Relaxed surfaces of NiPd3Si4 (Pmc21)

Miller indices refer to the conventional cell with roughly a = 3.4 Å, b = 12.0 Å, c = 5.5 Å. A slab's termination, or an adsorbate's site, needn't be the most stable one. Unless it was free, the lattice is the bulk crystal's, which may come from another functional.

A (120) slab (8 Ni, 24 Pd and 32 Si atoms), relaxed in r2SCAN:
64
Lattice="5.486 0 0 0 13.8184 0 0 0 25.2721" pbc="T T F"
Si 4.545 8.174 7.322
Si 3.675 11.806 7.383
Si 4.519 1.61 7.527
Si 3.75 4.467 7.487
Pd 5.47 6.036 8.134
Pd 2.744 9.623 8.095
Pd 5.481 13.198 8.218
Pd 5.422 10.332 8.335
Pd 2.792 6.771 8.355
Pd 2.803 0.07 8.488
Ni 2.753 2.703 8.48
Ni 5.42 3.388 8.7
Si 0.968 8.198 8.957
Si 1.766 11.75 9.007
Si 1.765 4.681 9.072
Si 0.975 1.462 9.21
Si 4.495 6.773 10.189
Si 3.724 10.336 10.17
Si 4.507 0.096 10.311
Si 3.778 3.256 10.352
Pd 2.711 8.218 10.952
Pd 0.029 11.756 10.971
Ni 2.719 1.353 11.07
Pd 0.05 4.713 11.086
Pd 5.458 8.836 11.242
Ni 0.017 1.917 11.34
Pd 2.766 12.393 11.304
Pd 2.778 5.344 11.351
Si 1.765 10.269 12.029
Si 1.786 3.208 12.109
Si 0.985 6.785 12.133
Si 1.026 0.023 12.168
Si 3.769 1.652 13.104
Si 3.728 8.708 13.139
Si 4.508 5.224 13.243
Si 4.529 12.285 13.163
Pd 0.035 10.149 13.921
Ni 2.76 13.576 13.932
Pd 0.023 3.1 13.968
Pd 2.715 6.657 14.03
Ni 5.462 0.322 14.202
Pd 2.793 10.78 14.186
Pd 2.772 3.737 14.301
Pd 5.454 7.275 14.32
Si 1.035 12.237 14.92
Si 1.764 1.579 14.961
Si 0.981 5.157 15.102
Si 1.752 8.72 15.083
Si 3.718 0.212 16.062
Si 4.508 10.812 16.2
Si 4.509 3.743 16.265
Si 3.711 7.295 16.315
Ni 2.677 12.105 16.572
Pd 0.06 1.604 16.784
Ni 0.01 12.79 16.792
Pd 2.679 5.161 16.937
Pd 0.049 8.722 16.917
Pd 2.738 2.295 17.054
Pd 2.727 9.457 17.138
Pd 0.001 5.87 17.177
Si 1.776 0.065 17.745
Si 1.007 11.026 17.785
Si 0.932 3.687 17.889
Si 1.802 7.319 17.95

A (121) slab (8 Ni, 24 Pd and 32 Si atoms), relaxed in r2SCAN with the first 28 atoms held:
64
Lattice="6.4549 0 0 -2.8701 13.3453 0 0 0 24.457" pbc="T T F"
Si 5.868 1.803 10.457
Si 1.172 8.723 10.553
Pd -0.556 6.978 10.745
Ni 4.111 0.33 10.76
Si 0.973 5.087 10.888
Si 3.503 6.063 10.878
Pd 5.036 4.202 11.038
Si 2.778 11.973 10.999
Si -1.126 12.965 11.011
Pd 0.372 11.067 11.129
Si 3.317 2.432 11.225
Si -1.359 9.325 11.321
Pd 0.911 2.897 12.013
Pd 2.705 9.76 12.106
Ni -0.013 0.303 12.351
Pd 1.775 7.003 12.361
Si 4.075 0.551 13.062
Si -0.62 7.471 13.158
Pd 4.106 5.726 13.351
Ni -0.552 12.423 13.366
Si -0.82 3.835 13.494
Si 1.711 4.811 13.483
Pd 3.244 2.95 13.643
Si 0.986 10.72 13.605
Si 3.536 11.713 13.616
Pd -1.42 9.814 13.735
Si 1.525 1.18 13.83
Si 3.304 8.072 13.927
Pd -1.41 9.209 7.522
Ni 3.246 2.458 7.706
Si 2.779 9.827 7.949
Si 0.996 2.876 7.97
Si -1.277 6.934 8.097
Si 3.352 0.395 8.347
Ni 5.698 1.363 8.325
Si 2.816 6.319 8.272
Pd 1.085 8.024 8.295
Si -1.927 13.171 8.334
Si 5.04 3.579 8.52
Pd 0.362 5.249 8.451
Si 0.339 10.421 8.615
Pd 2.122 12.09 8.604
Pd 2.7 4.18 9.489
Pd -1.976 11.005 9.561
Ni 1.802 1.538 9.789
Pd 3.514 8.246 9.816
Pd 5.608 1.652 14.562
Pd 0.949 8.506 14.674
Pd -0.022 5.74 14.934
Ni 1.785 12.418 14.897
Si -0.576 12.772 15.724
Pd 2.339 4.638 15.909
Si 4.109 6.332 15.886
Ni -2.421 11.36 15.851
Pd 1.579 1.866 16.101
Si -0.133 3.584 16.118
Si 1.658 10.492 16.127
Si 3.957 2.922 16.24
Pd 3.363 8.745 16.187
Si -0.775 9.86 16.322
Si 6.326 0.099 16.433
Si 1.681 6.908 16.531
Pd 4.042 0.65 16.85
Pd -0.59 7.581 16.936

A (021) slab (6 Ni, 18 Pd and 24 Si atoms), relaxed in r2SCAN with the first 16 atoms held:
48
Lattice="3.4014 0 0 0 16.2804 0 0 0 25.0637" pbc="T T F"
Pd 0 2.847 11.247
Pd 1.701 7.033 11.193
Ni 0 10.97 11.271
Pd 1.701 15.018 11.337
Si 0 5.273 11.469
Si 0 13.246 11.642
Si 0 8.792 11.993
Si 0 0.464 12.143
Si 1.701 10.769 12.825
Si 1.701 2.407 12.974
Si 1.701 5.923 13.48
Pd 1.701 8.326 13.729
Ni 0 12.328 13.745
Si 1.701 13.894 13.687
Pd 0 4.163 13.76
Pd 1.701 0.028 13.871
Pd 1.701 3.252 7.245
Si 0 1.516 7.319
Pd 0 15.382 7.305
Pd 1.701 11.272 7.355
Ni 0 7.339 7.469
Si 0 9.573 7.556
Si 0 5.081 7.799
Si 0 13.019 7.928
Si 1.701 6.984 8.779
Si 1.701 14.918 8.858
Si 1.701 2.204 9.378
Si 1.701 10.23 9.564
Pd 0 0.49 9.737
Pd 1.701 4.62 9.721
Ni 0 8.689 9.739
Pd 1.701 12.626 9.858
Pd 1.701 10.695 15.22
Pd 1.701 2.416 15.343
Pd 0 6.536 15.284
Ni 0 14.636 15.267
Si 0 0.673 15.646
Si 0 8.97 15.58
Si 0 12.484 16.101
Si 0 4.248 16.264
Si 1.701 14.417 16.942
Si 1.701 6.135 17.232
Si 1.701 9.675 17.642
Ni 0 15.957 17.579
Si 1.701 1.258 17.678
Pd 1.701 12.072 17.68
Pd 1.701 3.722 17.792
Pd 0 7.957 17.753

A (110) slab (8 Ni, 24 Pd and 32 Si atoms), relaxed in r2SCAN with the first 24 atoms held:
64
Lattice="5.486 0 0 0 12.4995 0 0 0 27.5452" pbc="T T F"
Si 0.997 11.205 11.507
Pd 2.722 5.44 11.644
Pd 5.465 6.134 11.841
Si 3.74 0.369 11.978
Si 1.778 7.715 12.288
Pd 0.018 1.966 12.429
Pd 2.762 2.691 12.635
Si 4.537 9.877 12.899
Si 0.959 4.238 13.072
Ni 2.728 11.254 13.289
Ni 5.471 11.894 13.47
Si 3.702 6.41 13.686
Si 1.794 0.771 13.859
Pd 0.019 7.957 14.124
Pd 2.761 8.683 14.329
Si 4.521 2.933 14.47
Si 0.997 10.28 14.781
Pd 2.722 4.514 14.917
Pd 5.465 5.209 15.114
Si 3.74 11.943 15.251
Si 1.778 6.789 15.561
Pd 0.018 1.04 15.702
Pd 2.762 1.766 15.908
Si 4.537 8.951 16.172
Si 3.712 8.31 7.326
Pd 0.046 9.747 7.821
Si 4.581 4.735 8.034
Pd 2.79 10.479 8.03
Si 0.947 11.951 8.381
Pd 2.755 6.304 8.482
Pd 5.424 7.006 8.596
Si 3.714 1.228 8.895
Si 1.762 8.531 8.933
Pd 0.013 2.809 9.261
Pd 2.817 3.574 9.331
Si 0.984 5.092 9.68
Si 4.508 10.819 9.661
Ni 2.683 12.143 10.134
Ni 5.476 0.325 10.259
Si 3.727 7.331 10.419
Si 1.789 1.727 10.555
Pd 0.022 8.892 10.891
Pd 2.751 9.569 11.044
Si 4.503 3.869 11.184
Si 0.979 3.321 16.34
Ni 2.753 10.375 16.613
Ni 5.475 10.977 16.712
Si 3.684 5.483 17.003
Si 1.766 12.395 17.126
Pd 0.029 7.022 17.393
Pd 2.78 7.764 17.508
Si 4.505 2.136 17.815
Si 0.991 9.295 17.947
Pd 2.666 3.641 18.175
Pd 5.469 4.377 18.244
Si 3.753 11.283 18.543
Si 1.801 5.895 18.802
Pd 0.064 0.286 18.933
Pd 2.733 0.981 19.065
Si 4.507 8.249 19.28
Ni 2.696 9.581 19.419
Si 0.902 2.524 19.525
Ni 5.44 10.236 19.614
Si 1.756 11.469 20.134
